Relaxed structures from a DFT study of these cases:
- O in place of one Mo atom 1.2 Å below the Si-terminated hexagonal MoSi2(10-11) surface
- O in place of one Mo atom 1.7 Å below the Si-terminated hexagonal MoSi2(10-11) surface
- O in place of one Mo atom 2.4 Å below the Si-terminated hexagonal MoSi2(10-11) surface
- O in place of one Mo atom 4.6 Å below the Si-terminated hexagonal MoSi2(10-11) surface

They can include metastable forms, forms that only their symmetry keeps from distorting, and reference structures, such as a clean host or a free molecule. Many lattices were held, and may come from another functional. Learned potentials proposed many of the starting structures, and made any amorphous part.

A slab (17 Mo, 1 O and 40 Si atoms), relaxed in rev-vdW-DF2 with the first 18 atoms held:
58
Lattice="8.0505 0 0 -2.6412 8.8361 0 0 0 23.8" pbc="T T F"
Si 4.406 2.539 5.5
Si 6.859 3.272 5.518
Si 3.085 6.957 5.5
Si 5.538 7.69 5.518
Si 1.932 0.578 6.096
Si 0.611 4.996 6.096
Mo 4.406 0.114 6.648
Si 6.879 0.835 6.639
Mo 3.085 4.532 6.648
Si 5.559 5.253 6.639
Mo 0.622 2.592 7.217
Mo -0.699 7.01 7.217
Si 3.085 2.107 7.795
Mo 5.548 2.862 7.786
Si 1.764 6.525 7.795
Mo 4.228 7.28 7.786
Si 0.632 0.189 8.338
Si -0.689 4.607 8.338
Si 5.502 0.47 8.893
Si 1.748 4.178 8.86
Si 4.185 4.897 8.889
Si 0.429 8.59 8.868
Si 7.312 2.172 9.496
Si 5.982 6.605 9.509
Si 4.209 2.441 10.05
Si 2.892 6.859 10.042
Mo 1.735 1.721 10.095
Mo 0.4 6.137 10.056
Mo 5.975 4.217 10.621
Mo 4.676 8.628 10.614
Mo 4.195 0.037 11.167
Si 0.377 3.709 11.172
Mo 2.854 4.457 11.162
Si -0.906 8.125 11.218
Si 5.988 1.774 11.727
Si 4.643 6.225 11.794
Si -0.968 5.781 12.32
Si 0.389 1.3 12.418
Si 2.835 2.124 12.427
Si 1.492 6.523 12.356
Si 4.648 3.837 12.927
Si 3.278 8.205 12.982
Mo -0.978 3.313 13.407
Si 1.496 4.07 13.371
Mo -2.26 7.779 13.418
Si 0.128 8.518 13.552
Mo 4.627 1.362 14.045
Mo 3.301 5.805 14.039
Si 7.113 1 14.539
Mo 0.141 5.996 14.528
Si 5.669 5.079 14.86
Si 2.972 3.069 15.019
Si 1.891 7.794 15.135
Si 4.405 7.697 15.723
Si 0.218 3.728 15.789
Si 5.973 2.886 15.857
Si -1.433 7.086 15.943
O 1.667 2.858 16.081

A slab (17 Mo, 1 O and 40 Si atoms), relaxed in rev-vdW-DF2 with the first 18 atoms held:
58
Lattice="8.0505 0 0 -2.6412 8.8361 0 0 0 23.8" pbc="T T F"
Si 4.406 2.539 5.5
Si 6.859 3.272 5.518
Si 3.085 6.957 5.5
Si 5.538 7.69 5.518
Si 1.932 0.578 6.096
Si 0.611 4.996 6.096
Mo 4.406 0.114 6.648
Si 6.879 0.835 6.639
Mo 3.085 4.532 6.648
Si 5.559 5.253 6.639
Mo 0.622 2.592 7.217
Mo -0.699 7.01 7.217
Si 3.085 2.107 7.795
Mo 5.548 2.862 7.786
Si 1.764 6.525 7.795
Mo 4.228 7.28 7.786
Si 0.632 0.189 8.338
Si -0.689 4.607 8.338
Si 5.495 0.479 8.891
Si 1.746 4.171 8.881
Si 4.175 4.904 8.896
Si 0.426 8.589 8.867
Si 7.303 2.186 9.508
Si 5.977 6.602 9.52
Mo 1.729 1.721 10.069
Si 4.202 2.435 10.051
Mo 0.408 6.134 10.061
Si 2.883 6.854 10.057
Mo 5.965 4.206 10.597
Mo 4.654 8.632 10.61
Mo 4.176 0.028 11.155
Si 0.385 3.712 11.247
Mo 2.838 4.483 11.207
Si -0.911 8.126 11.233
Si 5.931 1.774 11.742
Si 4.644 6.171 11.775
Si 0.324 1.379 12.314
Si -0.947 5.788 12.291
Si 2.77 2.083 12.388
Si 1.56 6.419 12.457
Si 3.289 8.153 13.01
Si 4.445 3.84 13.157
Mo 6.971 3.353 13.378
Mo -2.3 7.74 13.369
Si 1.507 4.143 13.62
Si 0.13 8.463 13.588
Mo 4.629 1.287 13.951
Mo 0.084 6.068 14.533
Si 7.055 0.98 14.642
Mo 1.37 1.703 14.554
Si 5.74 5.452 14.637
Si 2.031 7.663 15.107
Si 3.383 3.06 15.303
Si 0.047 3.702 15.733
Si 5.784 2.764 15.826
Si 4.453 7.352 15.776
Si -1.308 8.194 15.793
O 4.71 5.671 15.972

A slab (17 Mo, 1 O and 40 Si atoms), relaxed in rev-vdW-DF2 with the first 18 atoms held:
58
Lattice="8.0505 0 0 -2.6412 8.8361 0 0 0 23.8" pbc="T T F"
Si 4.406 2.539 5.5
Si 6.859 3.272 5.518
Si 3.085 6.957 5.5
Si 5.538 7.69 5.518
Si 1.932 0.578 6.096
Si 0.611 4.996 6.096
Mo 4.406 0.114 6.648
Si 6.879 0.835 6.639
Mo 3.085 4.532 6.648
Si 5.559 5.253 6.639
Mo 0.622 2.592 7.217
Mo -0.699 7.01 7.217
Si 3.085 2.107 7.795
Mo 5.548 2.862 7.786
Si 1.764 6.525 7.795
Mo 4.228 7.28 7.786
Si 0.632 0.189 8.338
Si -0.689 4.607 8.338
Si 5.496 0.478 8.894
Si 1.74 4.169 8.877
Si 4.175 4.908 8.892
Si 0.424 8.589 8.872
Si 7.31 2.19 9.512
Si 5.981 6.604 9.521
Mo 1.73 1.721 10.084
Si 4.203 2.433 10.053
Mo 0.409 6.131 10.065
Si 2.885 6.856 10.057
Mo 5.969 4.203 10.566
Mo 4.662 8.632 10.614
Mo 4.175 0.028 11.158
Mo 2.832 4.482 11.19
Si -0.905 8.118 11.24
Si 0.375 3.714 11.265
Si 5.929 1.764 11.741
Si 4.642 6.163 11.76
Si 0.312 1.375 12.332
Si -0.985 5.759 12.33
Si 2.757 2.112 12.422
Si 1.541 6.418 12.446
Si 3.299 8.154 13.004
Si 4.448 3.85 13.106
Mo 6.91 3.365 13.378
Mo -2.297 7.729 13.359
Si 0.135 8.47 13.605
Si 1.625 4.192 13.675
Mo 4.638 1.298 13.962
O 3.313 4.397 14.462
Mo 0.096 6.073 14.547
Mo 1.337 1.693 14.574
Si 7.032 0.98 14.713
Si 5.837 5.404 14.887
Si 2.072 7.611 15.078
Si 3.352 2.902 15.488
Si 0.139 3.718 15.673
Si 4.501 7.204 15.664
Si 5.768 2.996 15.838
Si -1.311 8.133 15.777

A slab (17 Mo, 1 O and 40 Si atoms), relaxed in rev-vdW-DF2 with the first 18 atoms held:
58
Lattice="8.0505 0 0 -2.6412 8.8361 0 0 0 23.8" pbc="T T F"
Si 4.406 2.539 5.5
Si 6.859 3.272 5.518
Si 3.085 6.957 5.5
Si 5.538 7.69 5.518
Si 1.932 0.578 6.096
Si 0.611 4.996 6.096
Mo 4.406 0.114 6.648
Si 6.879 0.835 6.639
Mo 3.085 4.532 6.648
Si 5.559 5.253 6.639
Mo 0.622 2.592 7.217
Mo -0.699 7.01 7.217
Si 3.085 2.107 7.795
Mo 5.548 2.862 7.786
Si 1.764 6.525 7.795
Mo 4.228 7.28 7.786
Si 0.632 0.189 8.338
Si -0.689 4.607 8.338
Si 5.497 0.48 8.892
Si 1.745 4.172 8.878
Si 4.176 4.903 8.895
Si 0.426 8.591 8.869
Si 7.305 2.188 9.51
Si 5.976 6.599 9.515
Mo 1.727 1.718 10.069
Si 4.205 2.437 10.053
Mo 0.41 6.138 10.064
Si 2.881 6.854 10.054
Mo 5.971 4.207 10.595
Mo 4.648 8.63 10.615
Mo 4.174 0.036 11.167
Si 0.39 3.713 11.24
Mo 2.844 4.484 11.198
Si -0.922 8.119 11.22
Si 5.938 1.77 11.751
Si 4.647 6.177 11.767
Si 0.34 1.37 12.319
Si -0.972 5.783 12.31
Si 2.78 2.101 12.385
Si 1.567 6.421 12.459
Si 3.289 8.145 13.002
Si 4.471 3.86 13.127
Mo 6.995 3.343 13.375
Mo -2.299 7.743 13.389
Si 0.127 8.484 13.508
Si 1.514 4.145 13.607
Mo 4.653 1.305 13.982
Mo 0.078 6.086 14.509
Si 7.085 0.97 14.617
Mo 1.404 1.695 14.564
Si 5.752 5.328 14.743
Si 1.938 7.668 15.155
Si 3.386 3.127 15.276
Si 0.116 3.713 15.739
Si 5.823 2.879 15.791
Si -1.113 8.173 15.803
Si 4.847 7.11 15.886
O 3.22 7.349 16.223

A slab (17 Mo, 1 O and 40 Si atoms), relaxed in rev-vdW-DF2 with the first 18 atoms held:
58
Lattice="8.0505 0 0 -2.6412 8.8361 0 0 0 23.8" pbc="T T F"
Si 4.406 2.539 5.5
Si 6.859 3.272 5.518
Si 3.085 6.957 5.5
Si 5.538 7.69 5.518
Si 1.932 0.578 6.096
Si 0.611 4.996 6.096
Mo 4.406 0.114 6.648
Si 6.879 0.835 6.639
Mo 3.085 4.532 6.648
Si 5.559 5.253 6.639
Mo 0.622 2.592 7.217
Mo -0.699 7.01 7.217
Si 3.085 2.107 7.795
Mo 5.548 2.862 7.786
Si 1.764 6.525 7.795
Mo 4.228 7.28 7.786
Si 0.632 0.189 8.338
Si -0.689 4.607 8.338
Si 5.498 0.475 8.899
Si 1.741 4.174 8.875
Si 4.181 4.887 8.896
Si 0.427 8.594 8.866
Si 7.297 2.174 9.497
Si 5.977 6.611 9.523
Si 2.901 6.859 10.049
Mo 1.722 1.719 10.071
Si 4.219 2.424 10.055
Mo 0.402 6.139 10.054
Mo 4.662 8.631 10.63
Mo 5.963 4.205 10.662
Mo 4.202 0.028 11.168
Si 0.358 3.694 11.208
Mo 2.825 4.466 11.179
Si -0.912 8.135 11.21
Si 4.668 6.128 11.792
Si 5.948 1.831 11.862
Si 0.345 1.395 12.348
Si -0.904 5.776 12.322
Si 2.814 2.109 12.364
Si 1.535 6.5 12.373
Si 4.763 3.743 13
Si 3.308 8.211 12.963
Mo -2.272 7.735 13.372
Si 1.464 4.074 13.491
Si 0.174 8.439 13.494
Mo 4.554 1.283 13.998
Mo 3.396 5.757 14.065
O 6.124 3.896 14.249
Mo 1.458 1.638 14.523
Mo 0.22 6.092 14.563
Si 7.105 0.819 14.696
Si 5.863 5.604 14.856
Si 3.289 3.319 15.109
Si 1.968 7.757 15.146
Si 5.896 2.792 15.639
Si 0.375 3.651 15.634
Si 4.544 7.541 15.804
Si -1.109 8.064 15.751

A slab (17 Mo, 1 O and 40 Si atoms), relaxed in rev-vdW-DF2 with the first 18 atoms held:
58
Lattice="8.0505 0 0 -2.6412 8.8361 0 0 0 23.8" pbc="T T F"
Si 4.406 2.539 5.5
Si 6.859 3.272 5.518
Si 3.085 6.957 5.5
Si 5.538 7.69 5.518
Si 1.932 0.578 6.096
Si 0.611 4.996 6.096
Mo 4.406 0.114 6.648
Si 6.879 0.835 6.639
Mo 3.085 4.532 6.648
Si 5.559 5.253 6.639
Mo 0.622 2.592 7.217
Mo -0.699 7.01 7.217
Si 3.085 2.107 7.795
Mo 5.548 2.862 7.786
Si 1.764 6.525 7.795
Mo 4.228 7.28 7.786
Si 0.632 0.189 8.338
Si -0.689 4.607 8.338
Si 5.499 0.477 8.896
Si 1.738 4.175 8.873
Si 4.178 4.887 8.896
Si 0.426 8.593 8.873
Si 7.308 2.179 9.488
Si 5.982 6.609 9.518
Si 4.204 2.434 10.04
Si 2.893 6.865 10.043
Mo 1.723 1.714 10.075
Mo 0.401 6.137 10.064
Mo 4.664 8.632 10.636
Mo 5.965 4.2 10.674
Mo 4.197 0.034 11.18
Si 0.365 3.679 11.218
Mo 2.828 4.466 11.154
Si -0.916 8.117 11.219
Si 5.952 1.807 11.786
Si 4.652 6.179 11.764
Si 0.376 1.385 12.353
Si 2.864 2.134 12.384
Si -0.941 5.739 12.373
Si 1.528 6.512 12.375
Si 4.765 3.877 12.968
Si 3.326 8.269 12.986
Mo -2.274 7.732 13.399
Si 1.442 4.071 13.484
Si 0.188 8.482 13.475
Mo 4.715 1.429 14.032
Mo 3.349 5.773 14.012
O 5.995 3.274 14.102
Mo 1.488 1.625 14.531
Mo 0.195 6.065 14.55
Si 7.163 0.804 14.788
Si 3.226 3.387 15.12
Si 1.949 7.762 15.119
Si 5.781 5.782 15.183
Si 0.281 3.613 15.582
Si -1.083 8.046 15.752
Si 5.837 3.357 15.85
Si 4.397 7.532 15.879

A slab (17 Mo, 1 O and 40 Si atoms), relaxed in rev-vdW-DF2 with the first 18 atoms held:
58
Lattice="8.0505 0 0 -2.6412 8.8361 0 0 0 23.8" pbc="T T F"
Si 4.406 2.539 5.5
Si 6.859 3.272 5.518
Si 3.085 6.957 5.5
Si 5.538 7.69 5.518
Si 1.932 0.578 6.096
Si 0.611 4.996 6.096
Mo 4.406 0.114 6.648
Si 6.879 0.835 6.639
Mo 3.085 4.532 6.648
Si 5.559 5.253 6.639
Mo 0.622 2.592 7.217
Mo -0.699 7.01 7.217
Si 3.085 2.107 7.795
Mo 5.548 2.862 7.786
Si 1.764 6.525 7.795
Mo 4.228 7.28 7.786
Si 0.632 0.189 8.338
Si -0.689 4.607 8.338
Si 5.499 0.477 8.899
Si 1.743 4.173 8.873
Si 4.182 4.888 8.892
Si 0.427 8.592 8.872
Si 7.301 2.175 9.489
Si 5.988 6.615 9.513
Si 2.891 6.864 10.041
Mo 1.721 1.713 10.078
Si 4.216 2.423 10.051
Mo 0.407 6.136 10.061
Mo 4.66 8.632 10.631
Mo 5.964 4.205 10.664
Mo 4.203 0.043 11.181
Si 0.367 3.681 11.196
Mo 2.845 4.457 11.173
Si -0.908 8.12 11.226
Si 4.648 6.178 11.738
Si 5.968 1.841 11.854
Si 0.365 1.384 12.353
Si 2.834 2.089 12.372
Si -0.955 5.73 12.356
Si 1.503 6.514 12.369
Si 4.683 3.796 12.94
Si 3.303 8.252 12.982
Mo -2.289 7.719 13.369
Si 1.405 4.05 13.458
Si 0.179 8.462 13.524
Mo 4.652 1.401 14.032
Mo 3.328 5.769 13.983
Mo 1.477 1.621 14.537
Mo 0.187 6.039 14.532
Si 7.137 0.835 14.726
Si 5.78 5.493 14.873
Si 3.17 3.383 15.135
Si 1.991 7.734 15.139
Si 5.642 3.171 15.534
Si 0.357 3.647 15.702
Si 4.503 7.441 15.771
Si -1.165 7.972 15.76
O 6.995 3.11 16.521

A slab (17 Mo, 1 O and 40 Si atoms), relaxed in rev-vdW-DF2 with the first 18 atoms held:
58
Lattice="8.0505 0 0 -2.6412 8.8361 0 0 0 23.8" pbc="T T F"
Si 4.406 2.539 5.5
Si 6.859 3.272 5.518
Si 3.085 6.957 5.5
Si 5.538 7.69 5.518
Si 1.932 0.578 6.096
Si 0.611 4.996 6.096
Mo 4.406 0.114 6.648
Si 6.879 0.835 6.639
Mo 3.085 4.532 6.648
Si 5.559 5.253 6.639
Mo 0.622 2.592 7.217
Mo -0.699 7.01 7.217
Si 3.085 2.107 7.795
Mo 5.548 2.862 7.786
Si 1.764 6.525 7.795
Mo 4.228 7.28 7.786
Si 0.632 0.189 8.338
Si -0.689 4.607 8.338
Si 5.492 0.487 8.904
Si 4.168 4.917 8.928
Si 0.442 8.6 8.852
Si 1.748 4.135 8.971
Si 7.296 2.201 9.522
Si 5.993 6.603 9.504
Mo 1.716 1.703 10.011
Si 4.173 2.471 10.041
Mo 0.395 6.137 10.086
Si 2.87 6.817 10.061
Mo 5.944 4.215 10.618
Mo 4.638 8.635 10.619
Mo 4.18 0.052 11.165
Si 0.552 3.804 11.183
Si -0.935 8.13 11.213
Si 5.952 1.843 11.719
Si 4.529 6.129 11.819
O 2.194 3.882 12.115
Si 0.349 1.403 12.303
Si 2.732 2.152 12.335
Si -0.964 5.788 12.314
Si 1.51 6.596 12.4
Si 4.707 3.949 12.983
Si 3.305 8.307 13.003
Mo -0.939 3.377 13.364
Mo -2.313 7.786 13.37
Si 0.16 8.524 13.497
Si 1.474 4.135 13.748
Mo 4.597 1.471 13.962
Mo 3.383 5.914 14.175
Mo 0.156 6.133 14.547
Mo 1.45 1.687 14.553
Si 7.085 0.988 14.761
Si 5.837 5.415 14.783
Si 1.919 7.906 15.132
Si 3.285 3.398 15.152
Si 5.806 3.073 15.685
Si 4.548 7.601 15.749
Si -1.144 8.097 15.739
Si 0.09 3.621 15.824
